Relaxed crystal structures

Al2RuVO6 (R32), relaxed in r2SCAN+U:
{"group": "R32", "cell": {"a": 4.966, "c": 26.484}, "sites": [["Ru", "6c", 0, 0, 0.0454], ["V", "6c", 0, 0, 0.4475], ["Al", "6c", 0, 0, 0.1977], ["Al", "6c", 0, 0, 0.2989], ["O", "9d", 0.6562, 0, 0], ["O", "9e", 0.6801, 0, 0.5], ["O", "18f", 0.2909, -0.0003, 0.2501]]}

Al2RuVO6 (R3), relaxed in r2SCAN+U:
{"group": "R3", "cell": {"a": 4.981, "c": 13.132}, "sites": [["Ru", "3a", 0, 0, 0.344], ["V", "3a", 0, 0, 0.1546], ["Al", "3a", 0, 0, 0.6504], ["Al", "3a", 0, 0, 0.8517], ["O", "9b", 0.3353, -0.0011, 0.2503], ["O", "9b", 0.7083, -0.0016, 0.7507]]}

Al2RuVO6 (P1), relaxed in r2SCAN+U:
{"group": "P1", "cell": {"a": 5.374, "b": 5.387, "c": 5.485, "alpha": 53.33, "beta": 53.21, "gamma": 52.12}, "sites": [["Ru", "1a", 0.322, 0.362, 0.362], ["V", "1a", 0.6505, 0.6886, 0.6399], ["Al", "1a", 0.1351, 0.1758, 0.1563], ["Al", "1a", 0.8349, 0.87, 0.8543], ["O", "1a", 0.5457, 0.9608, 0.2354], ["O", "1a", 0.223, 0.5877, 0.9455], ["O", "1a", 0.9092, 0.2625, 0.5681], ["O", "1a", 0.4259, 0.0717, 0.7857], ["O", "1a", 0.758, 0.4625, 0.0542], ["O", "1a", 0.0447, 0.7954, 0.4513]]}

Al2RuVO6 (R3), relaxed in r2SCAN+U:
{"group": "R3", "cell": {"a": 4.81, "c": 111.522}, "sites": [["Ru", "3a", 0, 0, 0.9878], ["Ru", "3a", 0, 0, 0.6768], ["Ru", "3a", 0, 0, 0.3658], ["Ru", "3a", 0, 0, 0.0548], ["Ru", "3a", 0, 0, 0.7434], ["Ru", "3a", 0, 0, 0.2988], ["Ru", "3a", 0, 0, 0.6099], ["Ru", "3a", 0, 0, 0.9208], ["V", "3a", 0, 0, 0.0121], ["V", "3a", 0, 0, 0.7011], ["V", "3a", 0, 0, 0.39], ["V", "3a", 0, 0, 0.0794], ["V", "3a", 0, 0, 0.3231], ["V", "3a", 0, 0, 0.6341], ["V", "3a", 0, 0, 0.9451], ["V", "3a", 0, 0, 0.2563], ["Al", "3a", 0, 0, 0.7678], ["Al", "3a", 0, 0, 0.4303], ["Al", "3a", 0, 0, 0.4539], ["Al", "3a", 0, 0, 0.1161], ["Al", "3a", 0, 0, 0.1399], ["Al", "3a", 0, 0, 0.8021], ["Al", "3a", 0, 0, 0.8259], ["Al", "3a", 0, 0, 0.4881], ["Al", "3a", 0, 0, 0.2321], ["Al", "3a", 0, 0, 0.5696], ["Al", "3a", 0, 0, 0.546], ["Al", "3a", 0, 0, 0.8839], ["Al", "3a", 0, 0, 0.8601], ["Al", "3a", 0, 0, 0.1978], ["Al", "3a", 0, 0, 0.1741], ["Al", "3a", 0, 0, 0.5119], ["O", "9b", 0.3186, -0.0091, -0.0001], ["O", "9b", 0.6724, -0.0092, 0.6889], ["O", "9b", 0.319, -0.0092, 0.3778], ["O", "9b", 0.6747, -0.0081, 0.0668], ["O", "9b", 0.316, 0.0068, 0.7561], ["O", "9b", 0.6935, -0.0005, 0.442], ["O", "9b", 0.3057, 0.0001, 0.128], ["O", "9b", 0.6943, 0.0001, 0.814], ["O", "9b", 0.3058, 0.0001, 0.4999], ["O", "9b", 0.6723, -0.0091, 0.3109], ["O", "9b", 0.3194, -0.0084, 0.6219], ["O", "9b", 0.6734, -0.0083, 0.9329], ["O", "9b", 0.2984, 0.9845, 0.2439], ["O", "9b", 0.6935, 0.0002, 0.5579], ["O", "9b", 0.3058, 0.0001, 0.8719], ["O", "9b", 0.6943, 0.0001, 0.1859]]}

Al2RuVO6 (R3), relaxed in r2SCAN+U:
{"group": "R3", "cell": {"a": 4.963, "c": 13.373}, "sites": [["Ru", "3a", 0, 0, 0.346], ["V", "3a", 0, 0, 0.851], ["Al", "3a", 0, 0, 0.1423], ["Al", "3a", 0, 0, 0.647], ["O", "9b", 0.2942, -0.0267, 0.2442], ["O", "9b", 1.0321, 0.7176, 0.7459]]}

AlRhO3 (R3c), no spin, relaxed in r2SCAN+U:
{"group": "R3c", "cell": {"a": 4.968, "c": 13.413}, "sites": [["Al", "6a", 0, 0, 0], ["Rh", "6a", 0, 0, 0.1983], ["O", "18b", 0.0142, 0.3804, 0.2652]]}

AlRhO3 (R-3), no spin, relaxed in r2SCAN+U:
{"group": "R-3", "cell": {"a": 4.96, "c": 13.538}, "sites": [["Al", "6c", 0, 0, 0.1484], ["Rh", "6c", 0, 0, 0.3458], ["O", "18f", 0.0124, 0.3096, 0.7562]]}

Al2RuVO6 (R32), relaxed in r2SCAN+U:
{"group": "R32", "cell": {"a": 4.8, "c": 112.087}, "sites": [["Ru", "6c", 0, 0, 0.0123], ["Ru", "6c", 0, 0, 0.3658], ["Ru", "6c", 0, 0, 0.3903], ["Ru", "6c", 0, 0, 0.7438], ["V", "6c", 0, 0, 0.6766], ["V", "6c", 0, 0, 0.7015], ["V", "6c", 0, 0, 0.0548], ["V", "6c", 0, 0, 0.0798], ["Al", "6c", 0, 0, 0.768], ["Al", "6c", 0, 0, 0.4306], ["Al", "6c", 0, 0, 0.4541], ["Al", "6c", 0, 0, 0.1163], ["Al", "6c", 0, 0, 0.14], ["Al", "6c", 0, 0, 0.8023], ["Al", "6c", 0, 0, 0.8259], ["Al", "6c", 0, 0, 0.4882], ["O", "9d", 0.3266, 0, 0], ["O", "18f", 0.6862, -0.0002, 0.6891], ["O", "18f", 0.3266, -0.0003, 0.3781], ["O", "18f", 0.6879, 0.0016, 0.0671], ["O", "18f", 0.3166, 0.0072, 0.7564], ["O", "18f", 0.6932, -0.0006, 0.4423], ["O", "18f", 0.3058, -0.0001, 0.1282], ["O", "18f", 0.6941, 0, 0.8141], ["O", "9e", 0.3059, 0, 0.5]]}

GaAlO3 (R-3), no spin, relaxed in r2SCAN+U:
{"group": "R-3", "cell": {"a": 4.868, "c": 13.242}, "sites": [["Ga", "6c", 0, 0, 0.1416], ["Al", "6c", 0, 0, 0.3491], ["O", "18f", 0.0101, 0.3101, 0.2528]]}

Al2RuVO6 (P1), relaxed in r2SCAN+U:
{"group": "P1", "cell": {"a": 4.844, "b": 4.735, "c": 37.192, "alpha": 90.02, "beta": 86.78, "gamma": 119.3}, "sites": [["Ru", "1a", 0.051, 0.025, 0.9634], ["Ru", "1a", 0.6649, 0.3365, 0.0302], ["Ru", "1a", 0.2785, 0.6391, 0.097], ["Ru", "1a", 0.8919, 0.9502, 0.1637], ["Ru", "1a", 0.5054, 0.2529, 0.2299], ["Ru", "1a", 0.4374, 0.7226, 0.8966], ["Ru", "1a", 0.8211, 0.4098, 0.83], ["Ru", "1a", 0.2069, 0.1049, 0.763], ["V", "1a", 0.9583, 0.9759, 0.036], ["V", "1a", 0.5719, 0.2924, 0.1027], ["V", "1a", 0.1876, 0.5904, 0.1697], ["V", "1a", 0.8007, 0.8996, 0.2376], ["V", "1a", 0.3445, 0.6789, 0.9692], ["V", "1a", 0.7304, 0.3614, 0.9023], ["V", "1a", 0.1187, 0.0655, 0.8354], ["V", "1a", 0.5006, 0.7489, 0.7694], ["Al", "1a", 0.4451, 0.2223, 0.303], ["Al", "1a", 0.1165, 0.5588, 0.2905], ["Al", "1a", 0.0827, 0.5382, 0.3616], ["Al", "1a", 0.7511, 0.8749, 0.3479], ["Al", "1a", 0.7193, 0.8591, 0.4194], ["Al", "1a", 0.3871, 0.1909, 0.4062], ["Al", "1a", 0.3559, 0.1756, 0.4776], ["Al", "1a", 0.0236, 0.5113, 0.4643], ["Al", "1a", 0.5708, 0.7865, 0.6968], ["Al", "1a", 0.8976, 0.4504, 0.7094], ["Al", "1a", 0.9334, 0.4646, 0.6384], ["Al", "1a", 0.2647, 0.1329, 0.6521], ["Al", "1a", 0.2966, 0.1482, 0.5805], ["Al", "1a", 0.6289, 0.8126, 0.5938], ["Al", "1a", 0.6601, 0.8278, 0.5224], ["Al", "1a", 0.9923, 0.4961, 0.5357], ["O", "1a", 0.3264, 0.9918, 1.0014], ["O", "1a", 0.023, 0.3351, 1.0001], ["O", "1a", 0.6842, 0.6869, 0.9973], ["O", "1a", 0.2982, 0.308, 0.0641], ["O", "1a", 0.6369, 0.9985, 0.0669], ["O", "1a", 0.9405, 0.6455, 0.0682], ["O", "1a", 0.5548, 0.6061, 0.1349], ["O", "1a", 0.2498, 0.9495, 0.1336], ["O", "1a", 0.9121, 0.301, 0.1309], ["O", "1a", 0.5282, 0.9212, 0.198], ["O", "1a", 0.8631, 0.6125, 0.2003], ["O", "1a", 0.1636, 0.2549, 0.202], ["O", "1a", 0.7845, 0.2344, 0.2683], ["O", "1a", 0.4564, 0.538, 0.2684], ["O", "1a", 0.161, 0.9165, 0.2664], ["O", "1a", 0.7939, 0.5495, 0.3253], ["O", "1a", 0.0992, 0.241, 0.3258], ["O", "1a", 0.4039, 0.8551, 0.3257], ["O", "1a", 0.0399, 0.8643, 0.3839], ["O", "1a", 0.7348, 0.172, 0.3837], ["O", "1a", 0.4305, 0.5598, 0.3835], ["O", "1a", 0.0666, 0.1857, 0.4416], ["O", "1a", 0.3714, 0.8779, 0.4418], ["O", "1a", 0.6764, 0.4904, 0.442], ["O", "1a", 0.3129, 0.5015, 0.5001], ["O", "1a", 0.008, 0.809, 0.4999], ["O", "1a", 0.7031, 0.1964, 0.4997], ["O", "1a", 0.0704, 0.6938, 0.9305], ["O", "1a", 0.4087, 0.3842, 0.9333], ["O", "1a", 0.7134, 0.0319, 0.9347], ["O", "1a", 0.0976, 0.3769, 0.868], ["O", "1a", 0.7949, 0.721, 0.8665], ["O", "1a", 0.4548, 0.0716, 0.8638], ["O", "1a", 0.8421, 0.0805, 0.7968], ["O", "1a", 0.1773, 0.767, 0.8001], ["O", "1a", 0.4867, 0.4177, 0.8008], ["O", "1a", 0.8442, 0.7548, 0.7336], ["O", "1a", 0.5697, 0.0876, 0.7321], ["O", "1a", 0.2348, 0.4729, 0.7314], ["O", "1a", 0.6114, 0.4596, 0.6741], ["O", "1a", 0.9167, 0.1506, 0.674], ["O", "1a", 0.2222, 0.7654, 0.6745], ["O", "1a", 0.5857, 0.1385, 0.6163], ["O", "1a", 0.2811, 0.446, 0.6161], ["O", "1a", 0.976, 0.833, 0.6159], ["O", "1a", 0.3396, 0.8226, 0.5578], ["O", "1a", 0.6444, 0.5148, 0.558], ["O", "1a", 0.9495, 0.1274, 0.5582]]}

Al2RuVO6 (C2), relaxed in r2SCAN+U:
{"group": "C2", "cell": {"a": 8.457, "b": 4.739, "c": 27.805, "beta": 90.65}, "sites": [["Al", "4c", 0.004, 0, 0.0476], ["Al", "4c", 0.0092, 0.0027, 0.1851], ["Al", "4c", 0.1587, 0.5022, 0.8746], ["Al", "4c", 0.1665, 0.5019, 0.9701], ["Al", "4c", 0.1711, 0.4997, 0.1071], ["Al", "4c", 0.1768, 0.503, 0.202], ["Ru", "4c", 0.0085, 0.0041, 0.451], ["Ru", "4c", 0.1508, 0.5026, 0.7265], ["Ru", "4c", 0.1784, 0.5005, 0.3629], ["V", "4c", 0.0017, 0.9999, 0.7179], ["V", "4c", 0.1589, 0.4949, 0.4597], ["V", "4c", 0.1708, 0.5061, 0.63], ["O", "2a", 0, 0.6948, 0], ["O", "2b", 0, 0.6762, 0.5], ["O", "4c", 0.0015, 0.6754, 0.324], ["O", "4c", 0.0073, 0.3439, 0.4079], ["O", "4c", 0.0101, 0.3474, 0.9222], ["O", "4c", 0.0205, 0.3041, 0.2323], ["O", "4c", 0.022, 0.6555, 0.1549], ["O", "4c", 0.1473, 0.8569, 0.7686], ["O", "4c", 0.1525, 0.1548, 0.0003], ["O", "4c", 0.1536, 0.1792, 0.6771], ["O", "4c", 0.158, 0.834, 0.2343], ["O", "4c", 0.1624, 0.8072, 0.9225], ["O", "4c", 0.1628, 0.1675, 0.5028], ["O", "4c", 0.1704, 0.8291, 0.5865], ["O", "4c", 0.1725, 0.1559, 0.8446], ["O", "4c", 0.1747, 0.1939, 0.1548], ["O", "4c", 0.1771, 0.8244, 0.4116], ["O", "4c", 0.178, 0.1606, 0.3186], ["O", "4c", 0.1849, 0.847, 0.0772]]}
